Relaxed surfaces of KRu2P2 (I4/mmm)

Miller indices refer to the conventional cell with roughly a = 4.0 Å, c = 12.4 Å. A slab's termination, or an adsorbate's site, needn't be the most stable one. Unless it was free, the lattice is the bulk crystal's, which may come from another functional.

A (001) slab (6 K, 12 P and 12 Ru atoms), relaxed in r2SCAN:
30
Lattice="5.6848 0 0 0 5.6848 0 0 0 34.3289" pbc="T T F"
K 0 0 8.121
P 2.842 0 9.795
P 0 2.842 9.795
Ru 1.423 1.423 10.915
Ru 4.262 1.423 10.915
Ru 1.423 4.262 10.915
Ru 4.262 4.262 10.915
P 0 0 12.024
P 2.842 2.842 12.028
K 2.842 0 14.038
K 0 2.842 14.039
P 2.842 2.842 16.05
P 0 0 16.05
Ru 1.421 1.421 17.164
Ru 4.263 1.421 17.164
Ru 1.421 4.264 17.164
Ru 4.263 4.264 17.164
P 2.842 0 18.279
P 0 2.842 18.278
K 0 0 20.29
K 2.842 2.842 20.291
P 2.842 0 22.301
P 0 2.842 22.305
Ru 1.423 1.419 23.414
Ru 4.262 1.419 23.414
Ru 1.423 4.265 23.414
Ru 4.262 4.265 23.414
P 0 0 24.534
P 2.842 2.842 24.534
K 0 2.842 26.208

A (103) slab (5 K, 10 P and 10 Ru atoms), relaxed in r2SCAN:
25
Lattice="4.0198 0 0 -2.0099 8.689 0 0 0 28.5846" pbc="T T F"
Ru 2.01 2.268 7.847
P 2.01 0.112 8.492
P 0 3.044 8.479
K 2.01 5.958 8.553
Ru 0 0.904 9.272
Ru 0 8.159 10.693
P 0 5.952 11.35
K 2.01 3.105 11.384
P 0 0.266 11.48
Ru 2.01 6.754 12.128
Ru 0 5.361 13.573
P 0 3.163 14.238
K 2.01 0.32 14.292
P 2.01 6.167 14.346
Ru 2.01 3.969 15.012
Ru 0 2.576 16.456
P 0 0.375 17.105
P 2.01 3.378 17.235
K 0 6.224 17.2
Ru 2.01 1.171 17.891
Ru 2.01 8.426 19.313
K 0 3.372 20.031
P 2.01 0.529 20.093
P 2.01 6.286 20.105
Ru 0 7.062 20.738

A (101) slab (4 K, 8 P and 8 Ru atoms), relaxed in r2SCAN:
20
Lattice="4.0198 0 0 -2.0099 6.5712 0 0 0 29.6353" pbc="T T F"
P 2.01 1.429 7.808
Ru 0 2.359 8.186
K 2.01 5.399 8.916
Ru 2.01 1.762 10.047
P 0 2.824 10.385
P 2.01 0.073 11.606
Ru 0 1.132 11.948
K 2.01 4.123 12.907
Ru 2.01 0.519 13.86
P 0 1.576 14.2
P 0 5.419 15.435
Ru 2.01 6.476 15.775
K 2.01 2.872 16.728
Ru 0 5.863 17.687
P 0 0.351 18.029
P 0 4.171 19.251
Ru 2.01 5.233 19.588
K 2.01 1.596 20.72
Ru 0 4.636 21.449
P 2.01 5.566 21.828

A (112) slab (6 K, 12 P and 12 Ru atoms), relaxed in r2SCAN:
30
Lattice="5.6848 0 0 0 6.8717 0 0 0 30.167" pbc="T T F"
P 0 3.705 7.924
K 2.842 5.72 8.294
Ru 1.492 2.289 8.703
Ru 4.193 2.289 8.703
P 0 0.687 9.418
P 2.842 2.765 10.49
Ru 1.426 1.075 11.198
Ru 4.259 1.075 11.198
K 0 4.523 11.201
P 2.842 6.346 12.025
P 0 1.496 12.946
K 2.842 3.346 13.81
Ru 1.424 6.772 13.782
Ru 4.261 6.772 13.782
P 0 5.184 14.631
P 2.842 0.33 15.536
K 0 2.168 16.357
Ru 1.418 5.613 16.385
Ru 4.267 5.613 16.385
P 2.842 4.017 17.221
P 0 6.039 18.142
K 2.842 0.99 18.966
Ru 1.416 4.439 18.969
Ru 4.269 4.439 18.969
P 0 2.749 19.677
P 2.842 4.826 20.749
Ru 1.351 3.224 21.464
Ru 4.334 3.224 21.464
K 0 6.665 21.873
P 2.842 1.808 22.243

A (102) slab (7 K, 14 P and 14 Ru atoms), relaxed in r2SCAN:
35
Lattice="4.0198 0 0 0 14.8728 0 0 0 26.908" pbc="T T F"
P 0 7.034 7.875
Ru 2.01 0.562 8.425
K 2.01 4.286 8.449
Ru 2.01 7.841 8.469
P 0 1.438 8.908
P 2.01 13.438 9.458
K 0 10.616 9.901
Ru 0 6.818 10.135
Ru 0 14.353 10.079
P 2.01 7.756 10.716
P 0 4.796 11.229
Ru 2.01 13.195 11.736
K 2.01 2.023 11.76
Ru 2.01 5.74 11.827
P 0 14.106 12.362
P 2.01 11.141 12.785
Ru 0 12.067 13.395
Ru 0 4.641 13.513
K 0 8.354 13.454
P 2.01 5.567 14.123
P 0 2.602 14.546
Ru 2.01 10.968 15.081
K 2.01 14.685 15.148
Ru 2.01 3.513 15.172
P 0 11.912 15.679
P 2.01 8.952 16.191
Ru 0 2.355 16.829
Ru 0 9.89 16.773
K 0 6.093 17.007
P 2.01 3.27 17.45
P 0 0.397 18
Ru 2.01 8.867 18.439
Ru 2.01 1.274 18.483
K 2.01 12.422 18.459
P 0 9.674 19.033

A (113) slab (18 K, 36 P and 36 Ru atoms), relaxed in r2SCAN:
90
Lattice="11.3696 0 0 2.8424 15.142 0 0 0 26.1297" pbc="T T F"
K 11.37 0.093 7.756
P 2.848 4.921 7.94
P 8.522 4.924 7.946
Ru 4.327 3.382 8.435
Ru 7.044 3.384 8.436
Ru 1.345 3.403 8.467
Ru 10.024 3.405 8.468
K 5.678 6.855 8.688
K 11.377 6.862 8.691
P 2.835 1.7 8.896
P 8.535 1.702 8.896
P 8.523 11.687 9.119
P 2.847 11.783 9.117
Ru 7.025 10.165 9.645
Ru 10.022 10.166 9.64
Ru 4.331 10.227 9.657
Ru 12.729 10.228 9.653
P 2.845 8.527 10.07
P 8.525 8.468 10.081
K 5.802 13.562 10.066
K 11.251 13.562 10.064
P 5.684 3.552 10.268
P 11.37 3.571 10.317
Ru 1.414 1.774 10.713
Ru 4.265 1.782 10.713
Ru 7.104 1.782 10.713
Ru 9.956 1.774 10.714
P 11.369 0.039 11.24
P 5.685 0.067 11.267
K 2.848 5.186 11.279
K 8.521 5.179 11.285
P 5.691 10.345 11.502
P 11.363 10.348 11.49
Ru 4.267 8.565 11.897
Ru 7.106 8.557 11.906
Ru 9.947 8.562 11.901
Ru 12.789 8.57 11.892
P 5.683 6.843 12.437
P 11.371 6.85 12.426
P 2.837 1.881 12.498
P 8.532 1.882 12.499
K 2.843 11.94 12.492
K 8.526 11.925 12.501
Ru 1.414 0.171 13.054
Ru 4.271 0.197 13.076
Ru 7.099 0.197 13.076
Ru 9.956 0.171 13.054
K 5.684 3.569 13.637
K 11.37 3.584 13.629
P 5.69 13.629 13.632
P 11.364 13.628 13.631
P 2.844 8.666 13.693
P 8.526 8.66 13.704
Ru 4.26 6.945 14.233
Ru 7.108 6.939 14.238
Ru 9.95 6.947 14.229
Ru 1.422 6.953 14.224
P 2.836 5.165 14.628
P 8.534 5.162 14.64
K 11.376 10.331 14.845
P 5.685 0.329 14.89
P 11.369 0.301 14.862
K 5.679 10.324 14.851
Ru 4.262 13.728 15.417
Ru 7.114 13.736 15.417
Ru 9.941 13.736 15.416
Ru 12.792 13.728 15.417
P 8.527 11.939 15.812
P 2.843 11.958 15.862
P 11.372 7.042 16.049
K 2.725 1.948 16.064
K 8.646 1.948 16.066
P 5.683 6.983 16.059
Ru 1.502 5.345 16.485
Ru 4.196 5.283 16.473
Ru 7.167 5.282 16.477
Ru 9.874 5.344 16.49
P 5.68 3.727 17.013
P 11.374 3.823 17.01
P 5.692 13.81 17.234
P 11.362 13.808 17.233
K 8.52 8.648 17.439
K 2.849 8.655 17.442
Ru 4.201 12.127 17.695
Ru 7.182 12.106 17.663
Ru 9.873 12.105 17.662
Ru 12.853 12.126 17.694
P 5.68 10.589 18.19
P 11.375 10.586 18.183
K 5.685 0.275 18.374

A (116) slab (7 K, 14 P and 14 Ru atoms), relaxed in r2SCAN:
35
Lattice="5.6848 0 0 0 10.5761 0 0 0 25.7605" pbc="T T F"
K 0 1.572 7.837
P 0 5.035 7.816
Ru 1.492 6.761 7.991
Ru 4.193 6.761 7.991
P 0 8.393 8.055
P 2.842 2.595 9.399
Ru 1.428 4.415 9.51
Ru 4.257 4.415 9.51
K 2.842 9.652 9.605
P 2.842 6.227 9.757
P 0 0.293 11.129
Ru 1.425 2.095 11.155
Ru 4.26 2.095 11.155
P 0 3.899 11.227
K 0 7.351 11.269
P 2.842 1.624 12.894
K 2.842 5.11 12.88
P 2.842 8.597 12.866
Ru 1.421 10.398 12.88
Ru 4.264 10.398 12.88
K 0 2.869 14.491
P 0 6.321 14.534
Ru 1.425 8.125 14.606
Ru 4.26 8.125 14.606
P 0 9.927 14.632
P 2.842 3.993 16.004
K 2.842 0.568 16.155
Ru 1.428 5.806 16.25
Ru 4.257 5.806 16.25
P 2.842 7.625 16.361
P 0 1.827 17.706
Ru 1.492 3.459 17.77
Ru 4.193 3.459 17.77
P 0 5.185 17.945
K 0 8.648 17.924

A (215) slab (8 K, 16 P and 16 Ru atoms), relaxed in r2SCAN:
40
Lattice="8.9184 0 0 -4.3888 7.7638 0 0 0 26.6725" pbc="T T F"
Ru 5.373 5.306 7.956
P -1.517 6.147 7.969
K -0.723 2.778 8.093
P 4.175 7.069 8.682
Ru 1.805 0.145 8.762
P 4.655 3.514 9.096
Ru 2.654 2.526 9.391
K 5.327 0 9.598
Ru 3.522 5.247 10.026
P 1.424 4.336 10.12
Ru 8.879 0.055 10.821
P 2.154 0.835 10.912
K -1.835 5.211 11.183
Ru 0.852 2.629 11.535
P 7.621 1.813 11.589
P 3.866 6.061 12.144
Ru 1.735 5.226 12.231
K 4.403 2.662 12.547
Ru 7.031 0.061 12.965
P 0.51 6.977 13.045
P 1.161 3.495 13.628
Ru -0.971 2.647 13.708
K 1.657 0.047 14.126
Ru -0.064 5.246 14.441
P -2.195 4.411 14.528
Ru 5.208 0.079 15.138
P 7.358 0.895 15.084
K 3.506 5.261 15.489
P 3.906 1.873 15.761
Ru 6.099 2.653 15.851
Ru -1.851 5.225 16.647
P 0.247 6.136 16.552
K 0.733 2.708 17.075
Ru 3.405 0.182 17.281
P -2.984 6.958 17.577
Ru 4.255 2.564 17.91
P 6.414 3.404 17.991
K 2.394 7.694 18.579
P 3.188 4.325 18.704
Ru 5.217 5.166 18.716

A (114) slab (12 K, 24 P and 24 Ru atoms), relaxed in r2SCAN:
60
Lattice="8.9184 0 0 -3.6236 10.7767 0 0 0 28.182" pbc="T T F"
K 0.15 0.04 7.779
P 3.69 4.251 8.647
P 1.973 9.656 8.652
Ru 2.684 2.319 8.948
Ru 1.712 5.153 8.908
Ru 0.908 7.743 8.932
Ru -0.026 10.561 8.968
P 0.551 3.177 9.129
P -1.208 8.598 9.129
K 6.201 2.201 9.816
K 4.461 7.383 9.819
P 3.026 1.025 10.809
P 1.21 6.398 10.758
Ru 0.835 1.774 10.941
Ru -0.068 4.477 10.938
Ru -0.963 7.169 10.931
Ru -1.878 9.874 10.936
P 6.715 5.26 11.223
P 4.888 10.637 11.21
K 3.459 4.171 12.037
K 1.67 9.549 12.023
P 0.245 3.08 12.728
P -1.562 8.472 12.719
Ru 7.926 1.163 13.019
Ru 7.029 3.866 13.028
Ru 6.133 6.557 13.03
Ru 5.215 9.253 13.022
P 5.805 1.956 13.355
P 4.004 7.34 13.364
K 2.574 0.859 14.102
K 0.768 6.262 14.08
P 6.456 5.166 14.827
P 4.633 10.558 14.818
Ru 6.128 0.564 15.152
Ru 5.232 3.255 15.154
Ru 4.335 5.958 15.163
Ru 3.422 8.645 15.16
P 3.097 4.041 15.454
P 1.28 9.426 15.463
K -0.117 2.951 16.145
K -1.951 8.349 16.159
P 5.545 1.862 16.959
P 3.749 7.261 16.972
Ru 3.41 2.644 17.244
Ru 2.507 5.347 17.241
Ru 1.596 8.025 17.246
Ru 0.682 10.729 17.251
P 2.133 0.723 17.424
P 0.316 6.096 17.373
K 6.059 4.92 18.366
K 4.175 10.515 18.363
P 2.791 3.944 19.053
P 0.927 9.3 19.053
Ru 0.658 4.803 19.234
Ru -0.255 7.337 19.214
Ru 1.63 1.969 19.274
Ru -1.189 10.156 19.25
P -0.348 2.87 19.535
P -2.255 8.242 19.53
K 3.193 7.081 20.403

A (113) slab (9 K, 18 P and 18 Ru atoms), relaxed in r2SCAN with the first 18 atoms held:
45
Lattice="5.6848 0 0 2.8424 15.142 0 0 0 26.0906" pbc="T T F"
P 5.685 0.065 11.264
K 2.842 5.17 11.303
P 5.685 10.275 11.342
Ru 4.264 8.555 11.89
Ru 7.106 8.555 11.89
P 5.685 6.836 12.439
P 2.842 1.903 12.517
K 2.842 11.941 12.478
Ru 1.421 0.184 13.065
Ru 4.264 0.184 13.065
P 5.685 13.606 13.613
K 5.685 3.569 13.652
P 2.842 8.674 13.691
Ru 1.421 6.955 14.239
Ru 4.264 6.955 14.239
P 2.842 5.235 14.787
K 5.685 10.34 14.826
P 5.685 0.303 14.866
K 5.685 0.043 7.838
P 2.842 4.88 7.927
Ru 1.352 3.348 8.439
Ru 4.333 3.348 8.439
K 5.685 6.791 8.672
P 2.842 1.639 8.886
P 2.842 11.693 9.041
Ru 4.316 10.117 9.554
Ru 7.054 10.117 9.554
P 2.842 8.443 10.059
K 5.685 13.474 10.21
P 5.685 3.559 10.278
Ru 1.42 1.778 10.719
Ru 4.265 1.778 10.719
Ru 4.258 13.715 15.399
Ru 7.111 13.715 15.399
P 2.842 11.944 15.828
P 5.685 7.106 16.064
K 2.842 1.925 16.365
Ru 1.477 5.435 16.58
Ru 4.207 5.435 16.58
P 5.685 3.893 17.098
P 5.685 13.766 17.202
K 2.842 8.677 17.521
Ru 4.193 12.095 17.668
Ru 7.177 12.095 17.668
P 5.685 10.569 18.163

A (213) slab (7 K, 14 P and 14 Ru atoms), relaxed in r2SCAN:
35
Lattice="6.8717 0 0 1.1757 8.9113 0 0 0 26.2907" pbc="T T F"
Ru 2.114 0.871 7.957
K 5.71 2.125 8.095
P 1.921 8.035 8.236
P 3.703 4.831 8.328
Ru 2.206 3.287 8.696
Ru 2.214 6.103 9.382
K 5.64 7.374 9.671
P 7.442 4.462 9.795
P 2.773 1.474 10.024
Ru 2.279 8.798 10.313
Ru 1.065 2.601 11.101
P 6.344 0.999 11.485
K 4.508 3.947 11.546
P 2.668 6.897 11.529
Ru 1.056 5.307 11.887
Ru 7.926 8.016 12.722
K 3.345 0.465 13.145
P 6.333 6.402 13.12
P 1.532 3.439 13.171
Ru 6.81 1.826 13.568
Ru 6.809 4.535 14.403
K 3.356 5.895 14.744
P 5.197 2.945 14.762
P 1.521 8.843 14.805
Ru 6.8 7.241 15.189
Ru 5.586 1.044 15.977
P 5.092 8.368 16.267
P 7.295 5.38 16.496
K 2.225 2.468 16.62
Ru 5.65 3.739 16.909
Ru 5.659 6.555 17.595
P 4.162 5.011 17.962
P 5.944 1.807 18.055
K 2.155 7.717 18.195
Ru 4.575 0.06 18.334

A (105) slab (12 K, 24 P and 24 Ru atoms), relaxed in r2SCAN:
60
Lattice="8.0395 0 0 -2.0099 11.8377 0 0 0 28.3068" pbc="T T F"
K 0 0.356 7.882
Ru 2.015 5.13 8.422
Ru 6.025 5.13 8.422
P 2.02 2.893 8.52
P 6.02 2.893 8.52
P 0 5.722 9.221
P 4.02 5.722 9.25
Ru 0 3.452 9.463
Ru 4.02 3.451 9.474
K 2.01 8.46 9.98
K 6.029 8.38 10.065
Ru 2.011 1.664 10.443
Ru 6.028 1.664 10.443
P -0.003 11.184 10.494
P 4.023 11.183 10.494
P 0 2.22 11.404
P 4.02 2.215 11.411
Ru 2.01 11.766 11.451
Ru 6.029 11.77 11.463
K 2.011 5.001 12.047
K 6.028 4.987 12.055
Ru -0.002 10.07 12.526
Ru 4.022 10.07 12.527
P 0 7.779 12.675
P 4.02 7.778 12.681
P 2.01 10.672 13.463
P 6.03 10.672 13.476
Ru 2.01 8.374 13.616
Ru 6.03 8.376 13.623
K 2.012 1.602 14.152
K 6.028 1.598 14.155
Ru 0 6.662 14.684
Ru 4.02 6.664 14.691
P 0 4.366 14.831
P 4.02 4.366 14.844
P 2.01 7.26 15.626
P 6.03 7.26 15.632
Ru 2.008 4.968 15.78
Ru 6.031 4.968 15.78
K 4.019 10.037 16.26
K 0.002 10.051 16.252
Ru 0 3.268 16.843
P 0 0.98 16.903
P 4.02 0.986 16.896
Ru 4.02 3.272 16.855
P 2.007 3.855 17.813
P 6.032 3.854 17.813
Ru 2.011 1.537 17.864
Ru 6.028 1.536 17.864
K 0.001 6.658 18.242
K 4.019 6.579 18.326
Ru 2.01 11.587 18.833
Ru 6.03 11.586 18.844
P 2.01 9.317 19.057
P 6.029 9.316 19.086
P 2.019 0.307 19.786
P 6.02 0.307 19.787
Ru 0.005 9.908 19.885
Ru 4.015 9.908 19.885
K 0 2.845 20.425
